Relaxed structures: I41/amd Mg2NF(001) on F-43m InSb(100)

5 cells of Mg2NF(001) on 4 of InSb(100), with [120] along [01-1]; the film is strained by −0.7% and −0.7% in the plane and +0.7% along its normal. The learned potential PET-MAD placed the film on the substrate, for up to three pairs of terminations. DFT then relaxed up to 6 Å on each side of the interface, with the rest of the substrate held and the rest of the film rigid, and the same atoms of each slab alone.

The interface (40 F, 28 In, 80 Mg, 40 N and 28 Sb atoms), relaxed in r2SCAN+rVV10:
216
Lattice="0 9.2313 0 -9.2313 0 0 0 0 53.76" pbc="T T F"
In -6.904 2.287 6.527
Sb -4.215 2.307 6.504
Sb -0.364 2.307 6.502
Sb -8.83 6.923 6.504
Sb -4.979 6.922 6.502
In -2.288 6.902 6.527
In -9.229 4.613 8.197
In -4.61 4.614 8.199
In -9.226 9.23 8.199
In -4.613 9.229 8.197
Sb -6.919 0.013 9.856
Sb -6.92 4.602 9.853
Sb -2.303 4.629 9.856
Sb -2.304 9.218 9.853
In -6.923 2.308 11.469
In -2.308 2.308 11.469
In -6.923 6.923 11.469
In -2.308 6.923 11.469
Sb -4.616 2.308 13.101
Sb 0 2.308 13.101
Sb -4.616 6.923 13.101
Sb 0 6.923 13.101
In -4.616 0 14.733
In 0 0 14.733
In -4.616 4.616 14.733
In 0 4.616 14.733
Sb -6.923 0 16.365
Sb -2.308 0 16.365
Sb -6.923 4.616 16.365
Sb -2.308 4.616 16.365
In -6.923 2.308 17.997
In -2.308 2.308 17.997
In -6.923 6.923 17.997
In -2.308 6.923 17.997
Sb -4.616 2.308 19.629
Sb 0 2.308 19.629
Sb -4.616 6.923 19.629
Sb 0 6.923 19.629
In -4.616 0 21.26
In 0 0 21.26
In -4.616 4.616 21.26
In 0 4.616 21.26
Sb -2.317 0.001 22.828
Sb -2.294 4.628 22.823
Sb -6.914 9.184 22.931
Sb -6.928 4.621 22.951
In -2.319 2.323 24.417
In -2.27 6.924 24.425
In -6.919 2.269 24.573
In -6.875 6.914 24.669
Sb -0.093 1.637 26.167
Sb -4.558 2.87 26.176
Sb -4.424 6.869 26.235
Sb -0.096 6.963 26.224
In -3.707 0.32 26.97
In -0.66 4.248 26.951
Mg -5.788 4.073 28.889
Mg -7.658 0.449 28.955
Mg -2.095 2.254 29.024
Mg -0.226 6.137 29.093
Mg -4.01 7.617 29.111
N -3.066 0.364 29.17
N -1.168 4.166 29.18
F -7.694 5.054 29.224
F -5.768 8.705 29.319
N -6.729 2.265 29.425
N -4.933 5.841 29.504
F -2.119 6.878 29.503
N -8.525 7.903 29.496
F -0.349 1.404 29.626
F -3.855 3.112 29.587
Mg -4.924 1.341 29.725
Mg -8.526 3.204 29.713
Mg -3.077 5.005 29.716
Mg -6.73 6.868 29.736
Mg -1.157 8.741 29.697
Mg -3.046 0.394 31.512
Mg -6.727 2.269 31.534
Mg -1.178 4.133 31.511
Mg -4.91 5.89 31.555
Mg -8.553 7.857 31.551
F -2.111 2.262 31.654
F -3.956 7.787 31.74
F -0.271 5.97 31.754
N -4.86 1.308 31.872
N -8.594 3.224 31.869
N -3.003 5.012 31.888
N -6.731 6.876 31.919
N -1.224 8.742 31.882
F -7.648 0.451 32.036
F -5.807 4.073 32.066
Mg -0.277 1.353 32.217
Mg -3.945 3.171 32.23
Mg -2.114 6.878 32.229
Mg -7.653 5.045 32.276
Mg -5.804 8.712 32.264
Mg -4.883 1.339 34.02
Mg -8.575 3.186 34.02
Mg -3.037 5.032 34.02
Mg -6.729 6.878 34.02
Mg -1.19 8.725 34.02
F -3.036 0.417 34.395
N -0.266 1.339 34.398
F -6.728 2.263 34.395
N -3.958 3.186 34.398
F -1.19 4.11 34.395
N -7.651 5.032 34.398
F -4.882 5.956 34.395
N -2.112 6.878 34.398
F -8.575 7.802 34.395
N -5.804 8.724 34.398
Mg -7.651 0.416 34.776
Mg -2.112 2.263 34.776
Mg -5.804 4.109 34.776
Mg -0.266 5.955 34.776
Mg -3.958 7.801 34.776
Mg -0.266 1.34 36.533
Mg -3.959 3.187 36.533
Mg -7.651 5.033 36.533
Mg -2.112 6.879 36.533
Mg -5.805 8.725 36.533
N -7.651 0.417 36.911
F -4.881 1.34 36.912
N -2.112 2.263 36.911
F -8.573 3.186 36.912
N -5.804 4.109 36.911
F -3.034 5.032 36.912
N -0.266 5.955 36.911
F -6.727 6.879 36.912
N -3.958 7.802 36.911
F -1.188 8.725 36.912
Mg -3.035 0.416 37.289
Mg -6.728 2.263 37.289
Mg -1.189 4.109 37.289
Mg -4.882 5.955 37.289
Mg -8.574 7.801 37.289
Mg -7.652 0.416 39.046
Mg -2.113 2.263 39.046
Mg -5.806 4.109 39.046
Mg -0.267 5.955 39.046
Mg -3.96 7.801 39.046
N -3.035 0.416 39.424
F -0.267 1.34 39.421
N -6.728 2.262 39.424
F -3.959 3.187 39.421
N -1.189 4.109 39.424
F -7.652 5.033 39.421
N -4.881 5.955 39.424
F -2.113 6.879 39.421
N -8.574 7.801 39.424
F -5.805 8.725 39.421
Mg -4.881 1.339 39.802
Mg -8.574 3.186 39.802
Mg -3.035 5.032 39.802
Mg -6.728 6.878 39.802
Mg -1.189 8.725 39.802
Mg -3.036 0.417 41.559
Mg -6.728 2.263 41.559
Mg -1.189 4.11 41.559
Mg -4.882 5.956 41.559
Mg -8.574 7.802 41.559
F -7.65 0.417 41.938
N -4.881 1.34 41.937
F -2.111 2.263 41.938
N -8.574 3.186 41.937
F -5.804 4.109 41.938
N -3.035 5.032 41.937
F -0.265 5.955 41.938
N -6.728 6.878 41.937
F -3.958 7.802 41.938
N -1.189 8.725 41.937
Mg -0.266 1.339 42.315
Mg -3.958 3.186 42.315
Mg -7.651 5.032 42.315
Mg -2.112 6.878 42.315
Mg -5.805 8.724 42.315
Mg -4.883 1.34 44.053
Mg -8.576 3.186 44.053
Mg -3.037 5.032 44.053
Mg -6.73 6.879 44.053
Mg -1.191 8.725 44.053
F -3.035 0.419 44.384
F -6.728 2.266 44.384
F -1.189 4.112 44.384
F -4.881 5.958 44.384
F -8.574 7.804 44.384
N -0.265 1.339 44.455
N -3.958 3.186 44.455
N -7.65 5.032 44.455
N -2.111 6.878 44.455
N -5.804 8.724 44.455
Mg -7.65 0.417 44.839
Mg -2.111 2.264 44.839
Mg -5.804 4.11 44.839
Mg -0.265 5.956 44.839
Mg -3.958 7.803 44.839
Mg -0.265 1.342 46.679
Mg -3.958 3.189 46.679
Mg -7.65 5.035 46.679
Mg -2.111 6.881 46.679
Mg -5.804 8.727 46.679
N -7.65 0.418 46.937
N -2.112 2.264 46.937
N -5.804 4.11 46.937
N -0.265 5.957 46.937
N -3.958 7.803 46.937
Mg -3.036 0.418 47.302
F -4.879 1.343 47.264
Mg -6.728 2.264 47.302
F -8.572 3.189 47.264
Mg -1.189 4.111 47.302
F -3.033 5.036 47.264
Mg -4.882 5.957 47.302
F -6.725 6.882 47.264
Mg -8.574 7.803 47.302
F -1.187 8.728 47.264

The strained slab of I41/amd Mg2NF(001) alone (40 F, 80 Mg and 40 N atoms), relaxed in r2SCAN+rVV10:
160
Lattice="0 9.2313 0 -9.2313 0 0 0 0 32" pbc="T T F"
Mg -7.645 0.412 6.871
F -0.259 1.335 6.925
Mg -2.106 2.258 6.872
F -3.952 3.181 6.926
Mg -5.798 4.105 6.872
F -7.644 5.027 6.927
Mg -0.26 5.951 6.872
F -2.105 6.874 6.927
Mg -3.952 7.797 6.872
F -5.798 8.72 6.926
N -3.029 0.412 7.216
N -6.721 2.258 7.215
N -1.183 4.104 7.215
N -4.875 5.951 7.216
N -8.567 7.797 7.216
Mg -4.875 1.335 7.495
Mg -8.568 3.181 7.495
Mg -3.029 5.027 7.495
Mg -6.721 6.874 7.495
Mg -1.183 8.72 7.495
Mg -3.028 0.412 9.327
Mg -6.721 2.258 9.327
Mg -1.182 4.104 9.327
Mg -4.875 5.951 9.327
Mg -8.567 7.797 9.327
F -7.644 0.412 9.745
N -4.874 1.335 9.7
F -2.105 2.258 9.744
N -8.567 3.182 9.7
F -5.798 4.104 9.743
N -3.028 5.028 9.7
F -0.259 5.951 9.743
N -6.721 6.874 9.7
F -3.951 7.797 9.743
N -1.182 8.721 9.7
Mg -0.259 1.335 10.106
Mg -3.951 3.182 10.106
Mg -7.644 5.028 10.105
Mg -2.105 6.874 10.105
Mg -5.797 8.72 10.106
Mg -4.874 1.335 11.853
Mg -8.567 3.182 11.853
Mg -3.028 5.028 11.853
Mg -6.721 6.874 11.853
Mg -1.182 8.72 11.853
F -3.027 0.413 12.229
N -0.257 1.335 12.231
F -6.72 2.259 12.229
N -3.95 3.181 12.231
F -1.181 4.106 12.229
N -7.642 5.028 12.231
F -4.874 5.952 12.229
N -2.103 6.874 12.231
F -8.566 7.798 12.229
N -5.796 8.72 12.231
Mg -7.642 0.412 12.609
Mg -2.103 2.259 12.609
Mg -5.796 4.105 12.609
Mg -0.257 5.951 12.609
Mg -3.95 7.797 12.609
Mg -0.258 1.336 14.366
Mg -3.95 3.182 14.366
Mg -7.643 5.029 14.366
Mg -2.104 6.875 14.366
Mg -5.797 8.721 14.366
N -7.642 0.412 14.744
F -4.872 1.336 14.745
N -2.103 2.259 14.744
F -8.565 3.182 14.745
N -5.796 4.105 14.744
F -3.026 5.028 14.745
N -0.257 5.951 14.744
F -6.718 6.875 14.745
N -3.95 7.798 14.744
F -1.18 8.721 14.745
Mg -3.027 0.412 15.122
Mg -6.719 2.258 15.122
Mg -1.181 4.105 15.122
Mg -4.873 5.951 15.122
Mg -8.566 7.797 15.122
Mg -7.644 0.412 16.879
Mg -2.105 2.258 16.879
Mg -5.798 4.105 16.879
Mg -0.259 5.951 16.879
Mg -3.951 7.797 16.879
N -3.026 0.412 17.257
F -0.258 1.336 17.254
N -6.719 2.258 17.257
F -3.951 3.182 17.254
N -1.18 4.104 17.257
F -7.643 5.029 17.254
N -4.873 5.951 17.257
F -2.104 6.875 17.254
N -8.565 7.797 17.257
F -5.797 8.721 17.254
Mg -4.873 1.335 17.635
Mg -8.565 3.182 17.635
Mg -3.026 5.028 17.635
Mg -6.719 6.874 17.635
Mg -1.18 8.72 17.635
Mg -3.027 0.413 19.392
Mg -6.72 2.259 19.392
Mg -1.181 4.106 19.392
Mg -4.873 5.952 19.392
Mg -8.566 7.798 19.392
F -7.642 0.412 19.771
N -4.873 1.336 19.77
F -2.103 2.259 19.771
N -8.565 3.182 19.77
F -5.795 4.105 19.771
N -3.027 5.028 19.77
F -0.257 5.951 19.771
N -6.719 6.874 19.77
F -3.949 7.798 19.771
N -1.18 8.721 19.77
Mg -0.257 1.335 20.148
Mg -3.95 3.181 20.148
Mg -7.643 5.028 20.148
Mg -2.104 6.874 20.148
Mg -5.796 8.72 20.148
Mg -4.875 1.336 21.886
Mg -8.568 3.182 21.886
Mg -3.029 5.028 21.886
Mg -6.721 6.875 21.886
Mg -1.183 8.721 21.886
F -3.027 0.415 22.217
F -6.719 2.261 22.217
F -1.18 4.108 22.217
F -4.873 5.954 22.217
F -8.566 7.8 22.217
N -0.257 1.335 22.288
N -3.949 3.181 22.288
N -7.642 5.028 22.288
N -2.103 6.874 22.288
N -5.795 8.72 22.288
Mg -7.642 0.413 22.672
Mg -2.103 2.26 22.672
Mg -5.796 4.106 22.672
Mg -0.257 5.952 22.672
Mg -3.949 7.798 22.672
Mg -0.257 1.338 24.512
Mg -3.949 3.184 24.512
Mg -7.642 5.031 24.512
Mg -2.103 6.877 24.512
Mg -5.796 8.723 24.512
N -7.642 0.414 24.77
N -2.103 2.26 24.77
N -5.796 4.106 24.77
N -0.257 5.953 24.77
N -3.949 7.799 24.77
Mg -3.027 0.414 25.135
F -4.871 1.339 25.097
Mg -6.72 2.26 25.135
F -8.563 3.185 25.097
Mg -1.181 4.106 25.135
F -3.024 5.032 25.097
Mg -4.873 5.953 25.135
F -6.717 6.878 25.097
Mg -8.566 7.799 25.135
F -1.178 8.724 25.097

The interface (40 F, 28 In, 80 Mg, 40 N and 28 Sb atoms), relaxed in r2SCAN+rVV10:
216
Lattice="0 9.2313 0 -9.2313 0 0 0 0 57.6" pbc="T T F"
Sb -9.226 2.305 7.254
Sb -4.61 6.92 7.254
In -9.227 0.554 9.362
In -9.225 4.045 9.366
In -4.611 5.17 9.362
In -4.609 8.661 9.366
Sb -6.917 0.003 10.89
Sb -2.305 0.004 10.892
Sb -6.92 4.62 10.892
Sb -2.301 4.619 10.89
In -2.329 2.313 12.549
In -6.944 6.929 12.549
In -6.903 2.314 12.551
In -2.288 6.929 12.551
Sb -4.616 2.308 14.172
Sb 0 2.308 14.172
Sb -4.616 6.923 14.172
Sb 0 6.923 14.172
In -4.616 0 15.804
In 0 0 15.804
In -4.616 4.616 15.804
In 0 4.616 15.804
Sb -6.923 0 17.436
Sb -2.308 0 17.436
Sb -6.923 4.616 17.436
Sb -2.308 4.616 17.436
In -6.923 2.308 19.068
In -2.308 2.308 19.068
In -6.923 6.923 19.068
In -2.308 6.923 19.068
Sb -4.616 2.308 20.7
Sb 0 2.308 20.7
Sb -4.616 6.923 20.7
Sb 0 6.923 20.7
In -4.616 0 22.332
In 0 0 22.332
In -4.616 4.616 22.332
In 0 4.616 22.332
Sb -6.923 0 23.964
Sb -2.308 0 23.964
Sb -6.923 4.616 23.964
Sb -2.308 4.616 23.964
In -7.073 2.269 25.571
In -2.269 2.288 25.632
In -2.137 6.938 25.603
In -7.019 6.957 25.613
Sb -4.729 1.994 27.119
Sb -4.566 7.149 27.121
Sb -0.023 1.996 27.424
Sb -9.176 7.434 27.383
In -0.248 4.744 27.892
In -4.333 4.551 28.062
In -4.279 9.174 29.215
Sb -2.244 4.484 29.863
In -1.924 1.641 30.008
Sb -6.999 9.096 30.199
Mg -7.913 7.006 31.935
Mg -4.171 5.252 32.008
Mg -6.005 1.678 32.118
Mg -2.405 8.837 32.117
Mg -0.481 3.487 32.187
F -6.036 6.192 32.241
N -1.453 1.54 32.282
F -0.499 8.035 32.292
N -6.951 8.937 32.446
F -7.909 2.478 32.527
N -5.093 3.454 32.52
N -8.78 5.269 32.514
N -3.276 7.052 32.527
F -4.208 0.634 32.58
Mg -8.828 0.625 32.747
Mg -6.933 4.373 32.814
Mg -1.416 6.162 32.812
Mg -5.102 7.965 32.797
Mg -3.298 2.508 32.854
F -2.259 4.262 33.006
Mg -1.433 1.533 34.628
Mg -5.104 3.426 34.631
Mg -8.785 5.284 34.612
Mg -3.269 7.062 34.62
Mg -6.968 8.924 34.6
N -8.821 0.621 34.914
F -6.056 1.543 34.92
F -0.483 3.365 34.883
F -2.344 8.94 34.899
N -3.261 2.438 34.984
N -6.953 4.335 34.985
N -1.399 6.19 34.996
F -7.869 7.118 35.034
N -5.134 8.006 34.96
F -4.181 5.24 35.092
Mg -4.202 0.619 35.326
Mg -7.88 2.483 35.315
Mg -2.325 4.319 35.275
Mg -6.034 6.166 35.376
Mg -0.5 8.006 35.357
Mg -8.806 0.626 37.105
Mg -3.267 2.473 37.105
Mg -6.959 4.319 37.105
Mg -1.421 6.165 37.105
Mg -5.113 8.011 37.105
N -4.188 0.626 37.483
F -1.42 1.55 37.48
N -7.881 2.472 37.483
F -5.112 3.396 37.48
N -2.342 4.319 37.483
F -8.805 5.243 37.48
N -6.035 6.165 37.483
F -3.266 7.089 37.48
N -0.496 8.011 37.483
F -6.959 8.935 37.48
Mg -6.035 1.549 37.861
Mg -0.496 3.396 37.861
Mg -4.188 5.242 37.861
Mg -7.881 7.088 37.861
Mg -2.342 8.934 37.861
Mg -4.189 0.627 39.618
Mg -7.882 2.473 39.618
Mg -2.343 4.319 39.618
Mg -6.035 6.166 39.618
Mg -0.497 8.012 39.618
F -8.803 0.627 39.997
N -6.035 1.55 39.996
F -3.265 2.473 39.997
N -0.496 3.396 39.996
F -6.957 4.319 39.997
N -4.189 5.242 39.996
F -1.418 6.165 39.997
N -7.881 7.088 39.996
F -5.111 8.012 39.997
N -2.342 8.935 39.996
Mg -1.419 1.549 40.374
Mg -5.112 3.396 40.374
Mg -8.804 5.242 40.374
Mg -3.265 7.088 40.374
Mg -6.958 8.934 40.374
Mg -6.036 1.549 42.131
Mg -0.497 3.396 42.131
Mg -4.19 5.242 42.131
Mg -7.883 7.088 42.131
Mg -2.344 8.934 42.131
F -4.189 0.627 42.506
N -1.419 1.549 42.509
F -7.882 2.473 42.506
N -5.112 3.395 42.509
F -2.343 4.32 42.506
N -8.804 5.242 42.509
F -6.036 6.166 42.506
N -3.265 7.088 42.509
F -0.497 8.012 42.506
N -6.958 8.934 42.509
Mg -8.804 0.626 42.887
Mg -3.265 2.473 42.887
Mg -6.958 4.319 42.887
Mg -1.419 6.165 42.887
Mg -5.112 8.011 42.887
Mg -1.42 1.55 44.644
Mg -5.112 3.396 44.644
Mg -8.805 5.243 44.644
Mg -3.266 7.089 44.644
Mg -6.958 8.935 44.644
N -8.804 0.626 45.022
F -6.034 1.55 45.023
N -3.265 2.473 45.022
F -0.495 3.396 45.023
N -6.958 4.319 45.022
F -4.188 5.242 45.023
N -1.419 6.165 45.022
F -7.88 7.088 45.023
N -5.112 8.011 45.022
F -2.342 8.935 45.023
Mg -4.189 0.626 45.4
Mg -7.881 2.472 45.4
Mg -2.342 4.319 45.4
Mg -6.035 6.165 45.4
Mg -0.496 8.011 45.4
Mg -8.806 0.627 47.138
Mg -3.268 2.473 47.138
Mg -6.96 4.319 47.138
Mg -1.421 6.165 47.138
Mg -5.114 8.012 47.138
N -4.188 0.626 47.54
F -1.419 1.552 47.469
N -7.88 2.472 47.54
F -5.112 3.399 47.469
N -2.342 4.319 47.54
F -8.804 5.245 47.469
N -6.034 6.165 47.54
F -3.265 7.091 47.469
N -0.495 8.011 47.54
F -6.958 8.937 47.469
Mg -6.034 1.55 47.924
Mg -0.495 3.397 47.924
Mg -4.188 5.243 47.924
Mg -7.881 7.089 47.924
Mg -2.342 8.935 47.924
Mg -4.188 0.629 49.764
Mg -7.881 2.475 49.764
Mg -2.342 4.322 49.764
Mg -6.034 6.168 49.764
Mg -0.495 8.014 49.764
N -6.034 1.551 50.022
N -0.496 3.397 50.022
N -4.188 5.243 50.022
N -7.881 7.09 50.022
N -2.342 8.936 50.022
F -8.802 0.63 50.349
F -3.263 2.476 50.349
F -6.956 4.322 50.349
F -1.417 6.169 50.349
F -5.109 8.015 50.349
Mg -1.42 1.551 50.387
Mg -5.112 3.397 50.387
Mg -8.805 5.244 50.387
Mg -3.266 7.09 50.387
Mg -6.958 8.936 50.387
